Relaxed point defects in Ti4MoC4 (I4/m)

Each is one defect in a periodic cell, named by the atoms that it adds and removes. Nearby atoms may have rearranged, and its site needn't be the most stable one. Unless it was free, the lattice is the bulk crystal's, which may come from another functional.

Cu in place of one Ti atom (C32CuMo8Ti31), relaxed in r2SCAN:
72
Lattice="-6.8032 6.8032 0 -6.8032 -6.8032 0 6.8032 0 8.6843" pbc="T T T"
Mo -6.772 -6.741 0
C -7.516 -4.785 0
Cu -5.553 -4.143 0
Ti -8.058 -2.664 0
C -6.149 -1.938 0
Ti -10.943 -1.307 0
Ti -4.166 -1.265 0
C -8.827 -0.672 0
C -2.015 -0.662 0
Mo -6.82 0.03 0
C -11.542 0.618 0
C -4.776 0.682 0
Ti -9.483 1.266 0
Ti -2.665 1.296 0
C -7.477 2.041 0
Ti -5.517 2.668 0
Ti -8.096 4.157 0
C -6.14 4.789 0
Ti -0.724 2.11 2.147
Ti -4.693 -6.057 2.151
C -5.39 -4.054 2.189
Mo -3.426 -3.413 2.187
C -8.165 -2.742 2.161
C -1.374 -2.73 2.168
Ti -6.052 -2.128 2.16
C -4.074 -1.378 2.155
Ti -8.92 -0.752 2.173
Ti -2.117 -0.745 2.169
Ti -4.688 0.744 2.17
C -9.549 1.374 2.159
C -2.731 1.376 2.174
Ti -7.552 2.118 2.163
C -5.428 2.735 2.17
Mo -3.401 3.395 2.184
Ti -6.065 4.689 2.166
C -4.065 5.415 2.171
Ti -2.657 -5.52 4.337
Ti -1.285 -2.665 4.342
C -6.138 -2.026 4.337
C 0.665 -2.026 4.347
Ti -4.144 -1.288 4.339
C -8.83 -0.671 4.34
C -2.027 -0.671 4.344
Mo -6.805 -0.007 4.341
Mo -0.002 -0.007 4.343
C -4.776 0.66 4.344
C 2.027 0.66 4.34
Ti -2.657 1.283 4.348
C -7.467 2.016 4.343
C -0.664 2.016 4.341
Ti -5.516 2.654 4.329
Ti -1.285 4.138 4.343
Ti -4.144 5.515 4.346
Ti -5.516 -4.149 4.355
C -2.731 -5.427 6.51
Ti -0.724 -4.693 6.537
Mo -3.401 -3.408 6.5
C -1.362 -2.742 6.524
Ti -6.065 -2.115 6.518
Ti 0.751 -2.128 6.524
C -4.065 -1.388 6.513
C 2.729 -1.378 6.529
Ti -2.117 -0.752 6.512
Ti -4.693 0.746 6.533
Ti 2.116 0.744 6.515
C -2.746 1.374 6.526
Ti -0.749 2.118 6.521
C -5.39 2.749 6.495
C 1.375 2.735 6.514
Mo -3.426 3.391 6.498
C -1.374 4.073 6.516
Ti -2.117 6.059 6.516

Cu in place of one Mo atom (C32CuMo7Ti32), relaxed in r2SCAN:
72
Lattice="-6.8032 6.8032 0 -6.8032 -6.8032 0 6.8032 0 8.6843" pbc="T T T"
C -7.476 -4.777 0
Ti -5.533 -4.177 0
Ti -8.097 -2.648 0
C -6.136 -2.02 0
Ti -10.98 -1.27 0
Ti -4.155 -1.294 0
C -8.824 -0.667 0
C -2.026 -0.673 0
Mo -6.803 0 0
Cu 0 0 0
C -11.581 0.673 0
C -4.783 0.667 0
Ti -9.451 1.294 0
Ti -2.627 1.27 0
C -7.47 2.02 0
Ti -5.509 2.648 0
Ti -8.073 4.177 0
C -6.131 4.777 0
Ti -4.679 -6.061 2.165
C -5.435 -4.081 2.16
Mo -3.402 -3.402 2.176
C -8.182 -2.734 2.16
C -1.368 -2.722 2.16
Ti -6.06 -2.118 2.172
C -4.069 -1.379 2.16
Ti -8.922 -0.743 2.172
Ti -2.124 -0.742 2.165
Ti -4.685 0.743 2.172
C -9.538 1.379 2.16
C -2.722 1.368 2.16
Ti -7.546 2.118 2.172
Ti -0.742 2.124 2.165
C -5.424 2.734 2.16
Mo -3.402 3.402 2.176
Ti -6.061 4.679 2.165
C -4.081 5.435 2.16
Ti -2.66 -5.516 4.34
Ti -5.516 -4.143 4.344
Ti -1.287 -2.66 4.344
C -6.136 -2.026 4.336
C 0.667 -2.026 4.348
Ti -4.143 -1.287 4.34
C -8.829 -0.667 4.336
C -2.026 -0.667 4.348
Mo -6.803 0 4.35
Mo 0 0 4.335
C -4.778 0.667 4.336
C 2.026 0.667 4.348
Ti -2.66 1.287 4.344
C -7.47 2.026 4.336
C -0.667 2.026 4.348
Ti -5.516 2.66 4.34
Ti -1.287 4.143 4.34
Ti -4.143 5.516 4.344
C -2.722 -5.435 6.524
Ti -0.742 -4.679 6.52
Mo -3.402 -3.402 6.508
C -1.379 -2.734 6.524
Ti -6.061 -2.124 6.52
Ti 0.743 -2.118 6.512
C -4.081 -1.368 6.524
C 2.734 -1.379 6.524
Ti -2.118 -0.743 6.512
Ti -4.679 0.742 6.52
Ti 2.118 0.743 6.512
C -2.734 1.379 6.524
Ti -0.743 2.118 6.512
C -5.435 2.722 6.524
C 1.379 2.734 6.524
Mo -3.402 3.402 6.508
C -1.368 4.081 6.524
Ti -2.124 6.061 6.52

Cu in place of one C atom (C31CuMo8Ti32), relaxed in r2SCAN:
72
Lattice="-6.8032 6.8032 0 -6.8032 -6.8032 0 6.8032 0 8.6843" pbc="T T T"
C -7.482 -4.785 0
Ti -5.47 -4.282 0
Ti -8.707 -2.899 0
Cu -6.574 -2.107 0
Ti -10.942 -1.279 0
Ti -4.062 -1.251 0
C -8.799 -0.685 0
C -2.05 -0.686 0
Mo -6.83 0.251 0
C -11.582 0.658 0
C -4.78 0.679 0
Ti -9.488 1.288 0
Ti -2.661 1.266 0
C -7.473 2.103 0
Ti -5.438 2.731 0
Ti -8.077 4.148 0
C -6.122 4.783 0
Mo -6.822 6.777 0
Ti -4.666 -6.082 2.189
C -5.421 -4.072 2.172
Mo -3.41 -3.4 2.161
C -8.148 -2.732 2.182
C -1.366 -2.727 2.172
C -4.071 -1.373 2.166
Ti -8.884 -0.735 2.159
Ti -2.098 -0.736 2.174
Ti -4.681 0.74 2.172
C -9.526 1.38 2.169
C -2.723 1.366 2.19
Ti -7.536 2.131 2.178
Ti -0.719 2.115 2.174
C -5.407 2.745 2.171
Mo -3.37 3.399 2.181
Ti -6.042 4.698 2.17
C -4.058 5.442 2.182
Ti -6.028 -2.106 2.338
Ti -2.646 -5.517 4.339
Ti -1.282 -2.662 4.321
C 0.69 -2.04 4.301
C -8.811 -0.664 4.34
C -2.008 -0.664 4.345
Mo -6.792 0.007 4.345
Mo 0.012 0.007 4.339
C -4.757 0.669 4.342
C 2.046 0.669 4.342
Ti -2.646 1.286 4.345
C -7.453 2.027 4.333
Ti -5.497 2.649 4.326
Ti -4.105 5.522 4.328
Ti -5.497 -4.154 4.358
C -6.113 -2.04 4.383
Ti -4.105 -1.281 4.357
C -0.65 2.027 4.351
Ti -1.282 4.141 4.363
Ti 0.775 -2.106 6.347
C -2.723 -5.438 6.495
Ti -0.719 -4.688 6.51
Mo -3.37 -3.404 6.503
C -1.345 -2.732 6.502
Ti -6.042 -2.105 6.514
C -4.058 -1.361 6.502
C 2.732 -1.373 6.518
Ti -2.081 -0.735 6.526
Ti -4.666 0.722 6.495
Ti 2.122 0.74 6.513
C -2.723 1.38 6.516
Ti -0.733 2.131 6.507
C -5.421 2.731 6.512
C 1.396 2.745 6.513
Mo -3.41 3.404 6.523
C -1.366 4.077 6.512
Ti -2.098 6.067 6.51

Ag in place of one Ti atom (AgC32Mo8Ti31), relaxed in r2SCAN:
72
Lattice="-6.8032 6.8032 0 -6.8032 -6.8032 0 6.8032 0 8.6843" pbc="T T T"
Mo -6.78 -6.743 0
C -7.546 -4.802 0
Ag -5.354 -4.04 0
Ti -8.061 -2.659 0
C -6.177 -1.878 0
Ti -10.94 -1.331 0
Ti -4.163 -1.253 0
C -8.831 -0.677 0
C -2.025 -0.664 0
Mo -6.82 0.046 0
C -11.534 0.555 0
C -4.781 0.686 0
Ti -9.481 1.256 0
Ti -2.681 1.296 0
C -7.486 2.047 0
Ti -5.52 2.673 0
Ti -8.102 4.158 0
C -6.147 4.782 0
Ti -4.694 -6.063 2.164
Mo -3.412 -3.409 2.218
C -8.164 -2.745 2.16
C -1.374 -2.728 2.168
Ti -6.053 -2.123 2.185
C -4.076 -1.378 2.157
Ti -8.922 -0.756 2.174
Ti -2.117 -0.743 2.17
Ti -4.691 0.742 2.17
C -9.553 1.373 2.159
C -2.734 1.375 2.176
Ti -7.555 2.117 2.16
Ti -0.73 2.105 2.152
C -5.432 2.734 2.163
Mo -3.404 3.392 2.187
Ti -6.069 4.687 2.165
C -4.066 5.411 2.174
C -5.383 -4.049 2.269
Ti -2.658 -5.524 4.339
Ti -1.289 -2.667 4.34
C -6.141 -2.026 4.344
C 0.662 -2.026 4.34
Ti -4.144 -1.288 4.342
C -8.833 -0.674 4.34
C -2.03 -0.674 4.345
Mo -6.811 -0.011 4.341
Mo -0.008 -0.011 4.343
C -4.778 0.655 4.339
C 2.025 0.655 4.345
Ti -2.658 1.28 4.345
C -7.472 2.012 4.338
C -0.669 2.012 4.346
Ti -5.523 2.649 4.306
Ti -1.289 4.136 4.344
Ti -4.144 5.515 4.343
Ti -5.523 -4.154 4.378
C -5.383 2.755 6.415
C -2.734 -5.428 6.508
Ti -0.73 -4.698 6.532
Mo -3.404 -3.411 6.498
C -1.361 -2.745 6.524
Ti -6.069 -2.116 6.519
Ti 0.75 -2.123 6.5
C -4.066 -1.392 6.511
C 2.727 -1.378 6.527
Ti -2.119 -0.756 6.51
Ti -4.694 0.74 6.52
Ti 2.113 0.742 6.514
C -2.75 1.373 6.525
Ti -0.752 2.117 6.524
C 1.371 2.734 6.521
Mo -3.412 3.394 6.466
C -1.374 4.075 6.516
Ti -2.117 6.06 6.515

Ag in place of one Mo atom (AgC32Mo7Ti32), relaxed in r2SCAN:
72
Lattice="-6.8032 6.8032 0 -6.8032 -6.8032 0 6.8032 0 8.6843" pbc="T T T"
C -7.505 -4.701 0
Ti -5.531 -4.152 0
Ti -8.107 -2.639 0
C -6.142 -2.019 0
Ti -10.955 -1.273 0
Ti -4.164 -1.304 0
C -8.822 -0.661 0
C -2.102 -0.701 0
Mo -6.803 0 0
Ag 0 0 0
C -11.505 0.701 0
C -4.784 0.661 0
Ti -9.442 1.304 0
Ti -2.651 1.273 0
C -7.464 2.019 0
Ti -5.5 2.639 0
Ti -8.076 4.152 0
C -6.102 4.701 0
Ti -4.665 -6.054 2.166
C -5.437 -4.08 2.159
Mo -3.402 -3.402 2.185
C -8.186 -2.728 2.166
C -1.366 -2.723 2.159
Ti -6.062 -2.114 2.177
C -4.075 -1.382 2.166
Ti -8.917 -0.741 2.177
Ti -2.138 -0.749 2.166
Ti -4.689 0.741 2.177
C -9.531 1.382 2.166
C -2.723 1.366 2.159
Ti -7.544 2.114 2.177
Ti -0.749 2.138 2.166
C -5.421 2.728 2.166
Mo -3.402 3.402 2.185
Ti -6.054 4.665 2.166
C -4.08 5.437 2.159
Ti -2.659 -5.517 4.344
Ti -5.517 -4.144 4.34
Ti -1.287 -2.659 4.34
C -6.137 -2.026 4.339
C 0.667 -2.026 4.345
Ti -4.144 -1.287 4.344
C -8.829 -0.667 4.339
C -2.026 -0.667 4.345
Mo 0 0 4.334
C -4.777 0.667 4.339
C 2.026 0.667 4.345
Ti -2.659 1.287 4.34
C -7.47 2.026 4.339
C -0.667 2.026 4.345
Ti -5.517 2.659 4.344
Ti -1.287 4.144 4.344
Ti -4.144 5.517 4.34
Mo -6.803 0 4.351
C -2.723 -5.437 6.525
Ti -0.749 -4.665 6.518
Mo -3.402 -3.402 6.5
C -1.382 -2.728 6.519
Ti -6.054 -2.138 6.518
Ti 0.741 -2.114 6.507
C -4.08 -1.366 6.525
C 2.728 -1.382 6.519
Ti -2.114 -0.741 6.507
Ti -4.665 0.749 6.518
Ti 2.114 0.741 6.507
C -2.728 1.382 6.519
Ti -0.741 2.114 6.507
C -5.437 2.723 6.525
C 1.382 2.728 6.519
Mo -3.402 3.402 6.5
C -1.366 4.08 6.525
Ti -2.138 6.054 6.518

Ag in place of one C atom (AgC31Mo8Ti32), relaxed in r2SCAN:
72
Lattice="-6.8032 6.8032 0 -6.8032 -6.8032 0 6.8032 0 8.6843" pbc="T T T"
C -7.474 -4.775 0.001
Ti -5.422 -4.32 0.001
Ti -8.858 -2.946 0.001
Ag -6.65 -2.152 0.003
Ti -10.949 -1.279 0.001
Ti -4.033 -1.245 0.001
C -8.791 -0.68 0.001
C -2.044 -0.682 0.001
Mo -6.822 0.332 0
C -11.569 0.644 0.001
C -4.776 0.682 0.001
Ti -9.492 1.293 0.001
Ti -2.658 1.262 0.001
C -7.48 2.141 0.001
Ti -5.411 2.756 0.001
Ti -8.075 4.161 0.001
C -6.119 4.788 0.001
Mo -6.819 6.775 0.001
Ti -4.657 -6.085 2.195
C -5.411 -4.072 2.179
Mo -3.4 -3.4 2.176
C -8.145 -2.728 2.18
C -1.361 -2.721 2.175
C -4.062 -1.37 2.17
Ti -8.881 -0.734 2.157
Ti -2.088 -0.731 2.177
Ti -4.676 0.739 2.177
C -9.519 1.381 2.171
C -2.719 1.365 2.193
Ti -7.529 2.138 2.179
Ti -0.714 2.126 2.17
C -5.408 2.747 2.174
Mo -3.382 3.395 2.197
Ti -6.042 4.704 2.169
C -4.055 5.446 2.183
Ti -5.998 -2.104 2.395
Ti -2.638 -5.515 4.34
Ti -1.282 -2.661 4.318
C 0.697 -2.041 4.282
C -8.803 -0.662 4.339
C -2 -0.662 4.348
Mo 0.017 0.007 4.334
C -4.75 0.671 4.344
C 2.053 0.671 4.343
Ti -2.638 1.288 4.347
C -7.448 2.026 4.335
Ti -5.493 2.645 4.32
Ti -4.091 5.527 4.321
Ti -5.492 -4.158 4.367
C -6.106 -2.041 4.405
Ti -4.091 -1.276 4.366
Mo -6.786 0.007 4.354
C -0.645 2.026 4.352
Ti -1.282 4.142 4.369
Ti 0.805 -2.104 6.293
C -2.719 -5.438 6.494
Ti -0.714 -4.677 6.516
Mo -3.382 -3.408 6.49
C -1.342 -2.729 6.507
Ti -6.043 -2.099 6.518
C -4.055 -1.357 6.504
C 2.741 -1.37 6.516
Ti -2.079 -0.734 6.529
Ti -4.658 0.718 6.492
Ti 2.127 0.739 6.51
C -2.716 1.381 6.516
Ti -0.725 2.138 6.507
C -5.411 2.731 6.508
C 1.395 2.747 6.512
Mo -3.4 3.403 6.511
C -1.361 4.082 6.512
Ti -2.088 6.073 6.51

Nb in place of one Ti atom (C32Mo8NbTi31), relaxed in r2SCAN:
72
Lattice="-6.8032 6.8032 0 -6.8032 -6.8032 0 6.8032 0 8.6843" pbc="T T T"
C -7.482 -4.777 0
Nb -5.49 -4.133 0
Ti -8.097 -2.651 0
C -6.143 -2.005 0
Ti -10.942 -1.295 0
Ti -4.135 -1.286 0
C -8.826 -0.665 0
C -2.027 -0.668 0
Mo -6.8 0.001 0
C -11.568 0.639 0
C -4.776 0.667 0
Ti -9.459 1.289 0
Ti -2.66 1.286 0
C -7.469 2.025 0
Ti -5.516 2.662 0
Ti -8.09 4.142 0
C -6.138 4.773 0
Mo -6.803 6.789 0
Ti -4.684 -6.069 2.182
C -5.432 -4.067 2.203
Mo -3.398 -3.4 2.171
C -8.181 -2.735 2.173
C -1.378 -2.737 2.17
Ti -6.064 -2.106 2.185
C -4.066 -1.376 2.175
Ti -8.915 -0.739 2.173
Ti -2.114 -0.741 2.171
Ti -4.689 0.741 2.171
C -9.538 1.374 2.175
C -2.737 1.377 2.172
Ti -7.544 2.114 2.171
Ti -0.745 2.115 2.181
C -5.428 2.736 2.169
Mo -3.402 3.403 2.168
Ti -6.062 4.688 2.172
C -4.066 5.426 2.173
Ti -2.661 -5.516 4.345
Ti -5.519 -4.143 4.349
Ti -1.29 -2.66 4.34
C -6.14 -2.024 4.347
C 0.663 -2.024 4.338
Ti -4.143 -1.286 4.344
C -8.829 -0.666 4.344
C -2.026 -0.666 4.34
Mo -6.805 -0.001 4.343
Mo -0.002 -0.001 4.342
C -4.778 0.664 4.339
C 2.025 0.664 4.346
Ti -2.661 1.287 4.34
C -7.471 2.026 4.339
C -0.668 2.026 4.345
Ti -5.519 2.66 4.335
Ti -1.29 4.144 4.344
Ti -4.143 5.517 4.341
C -2.737 -5.426 6.513
Ti -0.745 -4.688 6.504
Mo -3.402 -3.4 6.516
C -1.377 -2.735 6.511
Ti -6.062 -2.116 6.513
Ti 0.739 -2.106 6.499
C -4.066 -1.377 6.511
C 2.737 -1.376 6.509
Ti -2.112 -0.739 6.511
Ti -4.684 0.734 6.502
Ti 2.114 0.741 6.513
C -2.734 1.374 6.509
Ti -0.741 2.114 6.513
C -5.432 2.736 6.481
C 1.375 2.736 6.515
Mo -3.398 3.403 6.513
C -1.378 4.066 6.514
Ti -2.114 6.062 6.513

Nb in place of one Mo atom (C32Mo7NbTi32), relaxed in r2SCAN:
72
Lattice="-6.8032 6.8032 0 -6.8032 -6.8032 0 6.8032 0 8.6843" pbc="T T T"
Nb -6.799 -6.801 0.001
C -7.474 -4.746 0.001
Ti -5.506 -4.123 0.001
Ti -8.091 -2.646 0.002
C -6.139 -2.021 0.001
Ti -10.924 -1.291 0.001
Ti -4.151 -1.29 0.002
C -8.823 -0.659 0.001
C -2.052 -0.673 0.001
Mo -6.8 0.002 0.002
C -11.547 0.677 0.001
C -4.776 0.663 0.001
Ti -9.448 1.294 0.001
Ti -2.675 1.295 0.001
C -7.46 2.026 0.001
Ti -5.508 2.65 0.002
Ti -8.092 4.127 0.001
C -6.124 4.75 0.001
Ti -4.668 -6.054 2.168
C -5.423 -4.063 2.172
Mo -3.398 -3.4 2.176
C -8.177 -2.726 2.177
C -1.373 -2.737 2.172
Ti -6.061 -2.107 2.178
C -4.071 -1.376 2.176
Ti -8.909 -0.737 2.178
Ti -2.129 -0.745 2.168
Ti -4.691 0.741 2.178
C -9.528 1.38 2.177
C -2.735 1.379 2.172
Ti -7.539 2.111 2.178
Ti -0.744 2.134 2.168
C -5.422 2.73 2.177
Mo -3.398 3.403 2.177
Ti -6.052 4.673 2.168
C -4.061 5.428 2.172
Ti -2.657 -5.513 4.347
Ti -5.512 -4.142 4.34
Ti -1.285 -2.658 4.339
C -6.135 -2.024 4.348
C 0.669 -2.025 4.339
Ti -4.14 -1.286 4.347
C -8.826 -0.663 4.348
C -2.023 -0.663 4.339
Mo 0.003 0.002 4.308
C -4.773 0.667 4.347
C 2.03 0.667 4.339
Ti -2.656 1.29 4.339
C -7.466 2.028 4.347
C -0.662 2.028 4.339
Ti -5.512 2.661 4.347
Ti -1.285 4.145 4.348
Ti -4.14 5.517 4.339
Mo -6.8 0.002 4.38
C -2.736 -5.424 6.515
Ti -0.744 -4.669 6.518
Mo -3.398 -3.4 6.509
C -1.374 -2.727 6.511
Ti -6.052 -2.131 6.518
Ti 0.742 -2.107 6.508
C -4.061 -1.375 6.515
C 2.732 -1.376 6.511
Ti -2.106 -0.737 6.508
Ti -4.667 0.749 6.518
Ti 2.113 0.741 6.509
C -2.725 1.38 6.511
Ti -0.735 2.111 6.509
C -5.423 2.741 6.514
C 1.381 2.731 6.511
Mo -3.398 3.404 6.509
C -1.374 4.066 6.515
Ti -2.129 6.058 6.519

Nb in place of one C atom (C31Mo8NbTi32), relaxed in r2SCAN:
72
Lattice="-6.8032 6.8032 0 -6.8032 -6.8032 0 6.8032 0 8.6843" pbc="T T T"
Mo -6.818 -6.785 0
C -7.457 -4.68 0
Ti -5.34 -4.231 0
Ti -9.201 -3.065 0
Nb -7.199 -2.324 0
Ti -4.077 -1.306 0
Ti -11.025 -1.232 0
C -8.769 -0.728 0
C -2.035 -0.708 0
Mo -6.731 0.196 0
C -11.56 0.683 0
C -4.744 0.663 0
Ti -2.678 1.196 0
Ti -9.412 1.282 0
C -7.453 2.085 0
Ti -5.434 2.733 0
Ti -8.07 4.144 0
C -6.134 4.799 0
C -8.111 -2.707 2.092
Ti -8.874 -0.742 2.147
Ti -0.703 2.148 2.136
Ti -4.652 -6.06 2.183
C -5.378 -4.056 2.178
Mo -3.371 -3.401 2.201
C -1.346 -2.724 2.18
C -4.034 -1.373 2.179
Ti -2.074 -0.73 2.177
Ti -4.67 0.725 2.185
C -9.499 1.375 2.167
C -2.713 1.361 2.192
Ti -7.51 2.136 2.178
C -5.422 2.74 2.173
Ti -6.059 4.714 2.183
C -4.06 5.45 2.183
Ti -5.974 -2.075 2.328
Mo -3.445 3.382 2.269
Ti -2.623 -5.514 4.342
Ti -5.487 -4.144 4.347
C 0.703 -2.023 4.31
C -8.793 -0.658 4.328
Mo 0.026 0.019 4.317
C -4.745 0.675 4.349
C 2.059 0.675 4.335
Ti -2.623 1.29 4.342
C -0.637 2.035 4.332
Ti -5.487 2.659 4.337
Ti -1.267 4.149 4.334
Ti -4.094 5.536 4.318
Ti -1.267 -2.654 4.35
C -6.1 -2.023 4.375
Ti -4.094 -1.267 4.366
C -1.989 -0.658 4.357
Mo -6.778 0.019 4.367
C -7.441 2.035 4.353
Mo -3.445 -3.422 6.415
Ti 0.829 -2.075 6.356
C -2.713 -5.442 6.492
Ti -0.703 -4.655 6.548
Ti -6.059 -2.089 6.501
C -4.06 -1.354 6.501
C 2.769 -1.373 6.505
Ti -2.071 -0.742 6.537
Ti -4.652 0.744 6.502
Ti 2.133 0.725 6.499
C -2.696 1.375 6.517
Ti -0.707 2.136 6.506
C -5.378 2.748 6.506
C 1.381 2.74 6.511
Mo -3.371 3.402 6.484
C -1.346 4.08 6.504
Ti -2.074 6.073 6.507
C -1.308 -2.707 6.592

Fe in place of one Ti atom (C32FeMo8Ti31, net moment 2.6 μB), relaxed in r2SCAN:
72
Lattice="-6.8032 6.8032 0 -6.8032 -6.8032 0 6.8032 0 8.6843" pbc="T T T"
Mo -6.804 -6.77 0
C -7.474 -4.768 0
Fe -5.572 -4.167 0
Ti -8.08 -2.666 0
C -6.132 -2.029 0
Ti -10.961 -1.264 0
Ti -4.142 -1.286 0
C -8.826 -0.662 0
C -2.021 -0.664 0
Mo -6.801 0.004 0
C -11.582 0.702 0
C -4.772 0.667 0
Ti -9.466 1.287 0
Ti -2.662 1.294 0
C -7.462 2.016 0
Ti -5.513 2.666 0
Ti -8.094 4.148 0
C -6.14 4.786 0
C -5.413 -4.063 2.133
Mo -3.412 -3.407 2.146
Ti -4.691 -6.055 2.161
C -8.174 -2.739 2.165
C -1.375 -2.736 2.173
Ti -6.055 -2.125 2.155
C -4.071 -1.379 2.162
Ti -8.92 -0.744 2.17
Ti -2.115 -0.743 2.172
Ti -4.688 0.74 2.172
C -9.544 1.375 2.163
C -2.734 1.378 2.175
Ti -7.544 2.116 2.172
Ti -0.736 2.112 2.159
C -5.427 2.736 2.176
Mo -3.403 3.4 2.168
Ti -6.064 4.689 2.169
C -4.068 5.427 2.167
Ti -2.659 -5.518 4.337
Ti -5.512 -4.146 4.337
Ti -1.283 -2.663 4.346
C -6.136 -2.028 4.334
Ti -4.143 -1.291 4.339
C -8.829 -0.669 4.341
C -2.026 -0.669 4.344
Mo -6.802 -0.005 4.341
Mo 0.001 -0.005 4.343
C -4.776 0.664 4.347
C 2.028 0.664 4.337
Ti -2.659 1.285 4.347
C -7.466 2.021 4.345
C -0.662 2.021 4.339
Ti -5.512 2.658 4.347
Ti -1.283 4.14 4.338
Ti -4.143 5.512 4.345
C 0.667 -2.028 4.351
C -2.734 -5.425 6.509
Ti -0.736 -4.691 6.525
Mo -3.403 -3.403 6.517
C -1.371 -2.739 6.519
Ti -6.064 -2.114 6.515
Ti 0.748 -2.125 6.529
C -4.068 -1.377 6.517
C 2.732 -1.379 6.523
Ti -2.116 -0.744 6.515
Ti -4.691 0.748 6.523
Ti 2.115 0.74 6.513
C -2.741 1.375 6.522
Ti -0.741 2.116 6.513
C 1.376 2.736 6.509
Mo -3.412 3.396 6.539
C -1.375 4.067 6.511
Ti -2.115 6.06 6.512
C -5.413 2.74 6.551

Fe in place of one Mo atom (C32FeMo7Ti32, net moment 2.1 μB), relaxed in r2SCAN:
72
Lattice="-6.8032 6.8032 0 -6.8032 -6.8032 0 6.8032 0 8.6843" pbc="T T T"
Fe -6.799 -6.801 0.002
C -7.445 -4.836 0.001
Ti -5.523 -4.17 0.001
Ti -8.086 -2.656 0.001
C -6.128 -2.025 0.001
Ti -10.972 -1.275 0.001
Ti -4.142 -1.285 0.001
C -8.827 -0.67 0.001
C -1.961 -0.644 0.001
Mo -6.8 0.002 0.002
C -11.639 0.648 0.001
C -4.773 0.674 0.001
Ti -9.458 1.289 0.001
Ti -2.627 1.278 0.001
C -7.472 2.029 0.001
Ti -5.513 2.66 0.001
Ti -8.076 4.174 0.001
C -6.154 4.841 0.001
Ti -4.688 -6.064 2.177
C -5.43 -4.077 2.166
Mo -3.398 -3.4 2.179
C -8.176 -2.74 2.161
C -1.366 -2.722 2.165
Ti -6.056 -2.118 2.168
C -4.058 -1.374 2.161
Ti -8.92 -0.742 2.168
Ti -2.109 -0.736 2.176
Ti -4.679 0.745 2.168
C -9.542 1.378 2.161
C -2.721 1.372 2.165
Ti -7.544 2.122 2.168
Ti -0.734 2.114 2.177
C -5.423 2.743 2.161
Mo -3.398 3.403 2.179
Ti -6.062 4.693 2.177
C -4.075 5.435 2.166
Ti -2.658 -5.513 4.341
Ti -5.512 -4.14 4.347
Ti -1.285 -2.66 4.346
C -6.133 -2.024 4.334
Ti -4.138 -1.286 4.34
C -8.826 -0.665 4.334
Mo -6.8 0.002 4.342
Mo 0.003 0.002 4.345
C -4.774 0.669 4.334
Ti -2.658 1.29 4.346
C -7.466 2.028 4.334
Ti -5.512 2.663 4.34
Ti -1.285 4.143 4.341
Ti -4.138 5.517 4.347
C 0.67 -2.024 4.352
C -2.022 -0.665 4.352
C 2.029 0.669 4.353
C -0.663 2.028 4.353
C -2.721 -5.431 6.521
Ti -0.734 -4.689 6.51
Mo -3.398 -3.4 6.508
C -1.373 -2.74 6.526
Ti -6.062 -2.11 6.51
Ti 0.747 -2.118 6.518
C -4.075 -1.368 6.521
C 2.745 -1.374 6.526
Ti -2.117 -0.742 6.518
Ti -4.687 0.74 6.509
Ti 2.124 0.746 6.519
C -2.738 1.378 6.526
Ti -0.74 2.123 6.519
C -5.43 2.727 6.521
C 1.38 2.743 6.526
Mo -3.398 3.404 6.508
C -1.366 4.081 6.521
Ti -2.109 6.068 6.51

Fe in place of one C atom (C31FeMo8Ti32, net moment 0.3 μB), relaxed in r2SCAN:
72
Lattice="-6.8032 6.8032 0 -6.8032 -6.8032 0 6.8032 0 8.6843" pbc="T T T"
C -7.495 -4.786 0
Ti -5.486 -4.201 0
Ti -8.893 -3.015 0
Fe -7.09 -1.969 0
Ti -10.975 -1.262 0
Ti -4.067 -1.301 0
C -8.79 -0.747 0
C -2.04 -0.713 0
Mo -6.72 0.194 0
C -11.579 0.693 0
C -4.743 0.671 0
Ti -2.658 1.215 0
Ti -9.43 1.271 0
C -7.449 2.082 0
Ti -5.42 2.741 0
Ti -8.072 4.138 0
C -6.121 4.782 0
Mo -6.812 6.784 0
C -8.126 -2.723 2.104
Ti -8.882 -0.746 2.14
Ti -4.658 -6.066 2.178
C -5.41 -4.069 2.161
Mo -3.393 -3.401 2.181
C -1.354 -2.731 2.182
Ti -6.018 -2.095 2.244
C -4.054 -1.375 2.164
Ti -2.084 -0.74 2.181
Ti -4.662 0.737 2.179
C -9.507 1.376 2.16
C -2.715 1.359 2.193
Ti -7.514 2.136 2.176
Ti -0.711 2.124 2.159
C -5.407 2.744 2.179
Mo -3.393 3.396 2.221
Ti -6.047 4.703 2.181
C -4.059 5.445 2.185
Ti -2.63 -5.517 4.335
Ti -5.49 -4.145 4.336
C -6.112 -2.021 4.349
C 0.692 -2.021 4.335
C -8.799 -0.662 4.331
Mo -6.783 0.004 4.346
Mo 0.02 0.004 4.339
C -4.749 0.673 4.346
C 2.055 0.673 4.338
Ti -2.63 1.286 4.35
C -7.442 2.031 4.345
C -0.639 2.031 4.34
Ti -5.49 2.658 4.348
Ti -1.269 4.149 4.334
Ti -4.106 5.526 4.33
Ti -1.269 -2.654 4.35
Ti -4.106 -1.277 4.355
C -1.995 -0.662 4.354
Ti 0.785 -2.095 6.441
C -2.715 -5.444 6.491
Ti -0.711 -4.679 6.525
Mo -3.393 -3.407 6.464
Ti -6.047 -2.1 6.503
C -4.059 -1.359 6.499
C 2.749 -1.375 6.52
Ti -2.079 -0.746 6.544
Ti -4.658 0.737 6.507
Ti 2.141 0.737 6.505
C -2.704 1.376 6.525
Ti -0.711 2.136 6.508
C -5.41 2.734 6.524
C 1.396 2.744 6.505
Mo -3.393 3.403 6.503
C -1.354 4.072 6.502
Ti -2.084 6.063 6.504
C -1.323 -2.723 6.58
